Relaxed crystal structures

CsK2Sb (Fm-3m), relaxed in r2SCAN+rVV10:
{"group": "Fm-3m", "cell": {"a": 8.547}, "sites": [["K", "8c", 0.25, 0.25, 0.25], ["Sb", "4a", 0, 0, 0], ["Cs", "4b", 0.5, 0.5, 0.5]]}

K2Pt (Fm-3m), relaxed in r2SCAN+rVV10:
{"group": "Fm-3m", "cell": {"a": 7.474}, "sites": [["K", "8c", 0.25, 0.25, 0.25], ["Pt", "4a", 0, 0, 0]]}

K2TlSb (Fm-3m), relaxed in r2SCAN+rVV10:
{"group": "Fm-3m", "cell": {"a": 8.18}, "sites": [["K", "8c", 0.25, 0.25, 0.25], ["Sb", "4a", 0, 0, 0], ["Tl", "4b", 0.5, 0.5, 0.5]]}

K3Sb (Fm-3m), relaxed in r2SCAN+rVV10:
{"group": "Fm-3m", "cell": {"a": 8.382}, "sites": [["K", "8c", 0.25, 0.25, 0.25], ["Sb", "4a", 0, 0, 0], ["K", "4b", 0.5, 0.5, 0.5]]}

K2AgAu (Fm-3m), relaxed in r2SCAN+rVV10:
{"group": "Fm-3m", "cell": {"a": 7.829}, "sites": [["K", "8c", 0.25, 0.25, 0.25], ["Au", "4a", 0, 0, 0], ["Ag", "4b", 0.5, 0.5, 0.5]]}

K2HgS (Fm-3m), relaxed in r2SCAN:
{"group": "Fm-3m", "cell": {"a": 7.759}, "sites": [["K", "8c", 0.25, 0.25, 0.25], ["S", "4a", 0, 0, 0], ["Hg", "4b", 0.5, 0.5, 0.5]]}

K6BiSb (Fm-3m), relaxed in r2SCAN:
{"group": "Fm-3m", "cell": {"a": 10.932}, "sites": [["K", "24d", 0, 0.25, 0.25], ["Sb", "4a", 0, 0, 0], ["Bi", "4b", 0.5, 0.5, 0.5]]}

K3As (Fm-3m), relaxed in r2SCAN+rVV10:
{"group": "Fm-3m", "cell": {"a": 7.99}, "sites": [["K", "8c", 0.25, 0.25, 0.25], ["As", "4a", 0, 0, 0], ["K", "4b", 0.5, 0.5, 0.5]]}

K2CaSn (Fm-3m), relaxed in r2SCAN+rVV10:
{"group": "Fm-3m", "cell": {"a": 8.358}, "sites": [["K", "8c", 0.25, 0.25, 0.25], ["Sn", "4a", 0, 0, 0], ["Ca", "4b", 0.5, 0.5, 0.5]]}
